Relaxed structures: Fm-3m LiI(100) on Fm-3m YN(100)

5 cells of LiI(100) on 8 of YN(100), with [031] along [001]; the film is strained by +3.5% and +3.5% in the plane and −2.1% along its normal. The learned potential PET-MAD placed the film on the substrate, for up to three pairs of terminations. DFT then relaxed up to 6 Å on each side of the interface, with the rest of the substrate held and the rest of the film rigid, and the same atoms of each slab alone.

The interface (35 I, 35 Li, 80 N and 80 Y atoms), relaxed in r2SCAN+rVV10:
230
Lattice="6.9108 6.9108 0 -6.9108 6.9108 0 0 0 56" pbc="T T F"
Y -1.728 5.181 6.632
Y 1.728 5.181 6.632
Y -5.183 8.636 6.632
Y -1.728 8.636 6.632
Y 1.728 8.636 6.632
Y 5.183 8.636 6.632
Y -1.728 12.092 6.632
Y 1.728 12.092 6.632
N -0.005 3.452 6.669
N 3.451 3.452 6.669
N -3.46 6.907 6.669
N -0.005 6.907 6.669
N 3.451 6.907 6.669
N 6.906 6.907 6.669
N -0.005 10.363 6.669
N 3.451 10.363 6.669
N 1.723 1.727 8.996
Y -3.452 3.456 9.013
Y 0.003 3.456 9.013
N -1.733 5.182 8.996
N 1.723 5.182 8.996
N 5.178 5.182 8.996
Y -6.907 6.911 9.013
Y -3.452 6.911 9.013
Y 0.003 6.911 9.013
Y 3.459 6.911 9.013
N -1.733 8.638 8.996
N 1.723 8.638 8.996
N 5.178 8.638 8.996
Y -3.452 10.367 9.013
Y 0.003 10.367 9.013
N 1.723 12.093 8.996
N 0 0 11.466
Y -1.728 1.728 11.466
Y 1.728 1.728 11.466
N -3.455 3.455 11.466
N 0 3.455 11.466
N 3.455 3.455 11.466
Y -5.183 5.183 11.466
Y -1.728 5.183 11.466
Y 1.728 5.183 11.466
Y 5.183 5.183 11.466
N -3.455 6.911 11.466
N 0 6.911 11.466
N 3.455 6.911 11.466
Y -1.728 8.639 11.466
Y 1.728 8.639 11.466
N 0 10.366 11.466
Y 0 0 13.91
N -1.728 1.728 13.91
N 1.728 1.728 13.91
Y -3.455 3.455 13.91
Y 0 3.455 13.91
Y 3.455 3.455 13.91
N -5.183 5.183 13.91
N -1.728 5.183 13.91
N 1.728 5.183 13.91
N 5.183 5.183 13.91
Y -3.455 6.911 13.91
Y 0 6.911 13.91
Y 3.455 6.911 13.91
N -1.728 8.639 13.91
N 1.728 8.639 13.91
Y 0 10.366 13.91
N 0 0 16.353
Y -1.728 1.728 16.353
Y 1.728 1.728 16.353
N -3.455 3.455 16.353
N 0 3.455 16.353
N 3.455 3.455 16.353
Y -5.183 5.183 16.353
Y -1.728 5.183 16.353
Y 1.728 5.183 16.353
Y 5.183 5.183 16.353
N -3.455 6.911 16.353
N 0 6.911 16.353
N 3.455 6.911 16.353
Y -1.728 8.639 16.353
Y 1.728 8.639 16.353
N 0 10.366 16.353
Y 0 0 18.796
N -1.728 1.728 18.796
N 1.728 1.728 18.796
Y -3.455 3.455 18.796
Y 0 3.455 18.796
Y 3.455 3.455 18.796
N -5.183 5.183 18.796
N -1.728 5.183 18.796
N 1.728 5.183 18.796
N 5.183 5.183 18.796
Y -3.455 6.911 18.796
Y 0 6.911 18.796
Y 3.455 6.911 18.796
N -1.728 8.639 18.796
N 1.728 8.639 18.796
Y 0 10.366 18.796
N 0 0 21.24
Y -1.728 1.728 21.24
Y 1.728 1.728 21.24
N -3.455 3.455 21.24
N 0 3.455 21.24
N 3.455 3.455 21.24
Y -5.183 5.183 21.24
Y -1.728 5.183 21.24
Y 1.728 5.183 21.24
Y 5.183 5.183 21.24
N -3.455 6.911 21.24
N 0 6.911 21.24
N 3.455 6.911 21.24
Y -1.728 8.639 21.24
Y 1.728 8.639 21.24
N 0 10.366 21.24
Y 0 0 23.683
N -1.728 1.728 23.683
N 1.728 1.728 23.683
Y -3.455 3.455 23.683
Y 0 3.455 23.683
Y 3.455 3.455 23.683
N -5.183 5.183 23.683
N -1.728 5.183 23.683
N 1.728 5.183 23.683
N 5.183 5.183 23.683
Y -3.455 6.911 23.683
Y 0 6.911 23.683
Y 3.455 6.911 23.683
N -1.728 8.639 23.683
N 1.728 8.639 23.683
Y 0 10.366 23.683
Y -1.725 1.726 26.118
N 0.001 3.453 26.116
N 3.466 3.471 26.127
Y -1.729 5.183 26.116
Y 1.729 5.184 26.116
Y 5.188 5.188 26.134
N -6.889 6.896 26.144
N -0.004 6.929 26.148
Y -5.181 8.639 26.116
Y -1.73 8.646 26.132
Y -5.182 5.183 26.159
N -3.458 6.902 26.154
N 3.448 6.923 26.155
Y 1.723 8.641 26.159
N 0.017 10.372 26.177
N 3.433 10.358 26.168
N -1.69 1.712 28.41
N 1.763 1.762 28.409
N -1.719 5.143 28.405
N 1.692 5.2 28.415
Y -0.01 0.056 28.542
Y -3.372 3.453 28.543
Y 0.015 3.454 28.498
Y 3.421 3.467 28.52
N 5.195 5.223 28.468
Y -0.029 6.857 28.522
Y 3.473 6.886 28.529
Y -3.432 6.952 28.53
N -1.764 8.671 28.463
N 1.698 8.605 28.639
Y -0.065 10.374 28.561
N -5.139 5.178 28.661
Li 1.677 8.67 30.619
Li -5.155 5.226 30.677
I -1.697 6.43 31.747
I 2.948 4.737 31.801
I -5.915 7.587 31.779
I 4.006 9.082 31.798
I -0.088 10.395 31.871
Li 5.277 6.507 32.085
Li -2.577 9.053 32.053
Li 0.54 5.446 32.9
I 1.231 7.536 34.732
Li -5.744 7.611 34.717
Li 3.911 9.188 34.692
I -0.158 3.525 34.754
I -4.339 4.881 34.829
Li -1.835 6.274 34.842
I 5.397 6.252 34.847
I -2.94 9.002 34.823
Li 0.056 10.333 34.843
Li 2.911 4.826 34.9
Li -0.164 3.483 37.706
Li -4.311 4.866 37.706
I 2.6 4.866 37.706
I -1.547 6.248 37.706
Li 5.364 6.248 37.706
I -5.693 7.63 37.706
Li 1.218 7.63 37.706
Li -2.929 9.012 37.706
I 3.982 9.012 37.706
I -0.165 10.394 37.706
I -0.164 3.483 40.63
I -4.311 4.866 40.63
Li 2.6 4.866 40.63
Li -1.547 6.248 40.63
I 5.364 6.248 40.63
Li -5.693 7.63 40.63
I 1.218 7.63 40.63
I -2.929 9.012 40.63
Li 3.982 9.012 40.63
Li -0.165 10.394 40.63
Li -0.164 3.483 43.553
Li -4.311 4.866 43.553
I 2.6 4.866 43.553
I -1.547 6.248 43.553
Li 5.364 6.248 43.553
I -5.693 7.63 43.553
Li 1.218 7.63 43.553
Li -2.929 9.012 43.553
I 3.982 9.012 43.553
I -0.165 10.394 43.553
I -0.166 3.483 46.415
I -4.312 4.865 46.415
I 5.363 6.247 46.415
I 1.216 7.629 46.415
I -2.93 9.011 46.415
Li 2.617 4.881 46.527
Li -1.529 6.263 46.527
Li -5.676 7.645 46.527
Li 3.999 9.027 46.527
Li -0.147 10.409 46.527
Li -0.161 3.494 49.179
Li -4.308 4.876 49.179
Li 5.367 6.258 49.179
Li 1.221 7.64 49.179
Li -2.925 9.022 49.179
I 2.602 4.865 49.411
I -1.544 6.248 49.411
I -5.691 7.63 49.411
I 3.985 9.012 49.411
I -0.162 10.394 49.411

The strained slab of Fm-3m LiI(100) alone (35 I and 35 Li atoms), relaxed in r2SCAN+rVV10:
70
Lattice="6.9108 6.9108 0 -6.9108 6.9108 0 0 0 30.72" pbc="T T F"
I 2.596 4.873 6.575
I -1.555 6.295 6.582
I -5.716 7.619 6.577
I 3.924 9.061 6.569
I -0.172 10.401 6.59
Li -0.113 3.796 6.841
Li -4.43 4.988 6.824
Li 5.352 6.589 6.846
Li 1.153 7.824 6.829
Li -2.896 9.196 6.838
Li 2.629 4.937 9.454
Li -1.566 6.328 9.467
Li -5.715 7.723 9.452
Li 3.956 9.094 9.478
Li -0.165 10.476 9.471
I -0.186 3.476 9.576
I -4.322 4.883 9.59
I 5.345 6.251 9.578
I 1.209 7.627 9.588
I -2.946 9.027 9.584
Li -0.183 3.502 12.446
Li -4.329 4.884 12.446
I 2.582 4.884 12.446
I -1.565 6.266 12.446
Li 5.346 6.266 12.446
I -5.711 7.649 12.446
Li 1.199 7.649 12.446
Li -2.947 9.031 12.446
I 3.964 9.031 12.446
I -0.183 10.413 12.446
I -0.183 3.502 15.37
I -4.329 4.884 15.37
Li 2.582 4.884 15.37
Li -1.565 6.266 15.37
I 5.346 6.266 15.37
Li -5.711 7.649 15.37
I 1.199 7.649 15.37
I -2.947 9.031 15.37
Li 3.964 9.031 15.37
Li -0.183 10.413 15.37
Li -0.183 3.502 18.293
Li -4.329 4.884 18.293
I 2.582 4.884 18.293
I -1.565 6.266 18.293
Li 5.346 6.266 18.293
I -5.711 7.649 18.293
Li 1.199 7.649 18.293
Li -2.947 9.031 18.293
I 3.964 9.031 18.293
I -0.183 10.413 18.293
I -0.184 3.501 21.155
I -4.331 4.883 21.155
I 5.344 6.266 21.155
I 1.198 7.648 21.155
I -2.949 9.03 21.155
Li 2.599 4.899 21.267
Li -1.548 6.282 21.267
Li -5.694 7.664 21.267
Li 3.981 9.046 21.267
Li -0.165 10.428 21.267
Li -0.179 3.512 23.919
Li -4.326 4.895 23.919
Li 5.349 6.277 23.919
Li 1.203 7.659 23.919
Li -2.944 9.041 23.919
I 2.584 4.884 24.151
I -1.562 6.266 24.151
I -5.709 7.649 24.151
I 3.966 9.031 24.151
I -0.18 10.413 24.151
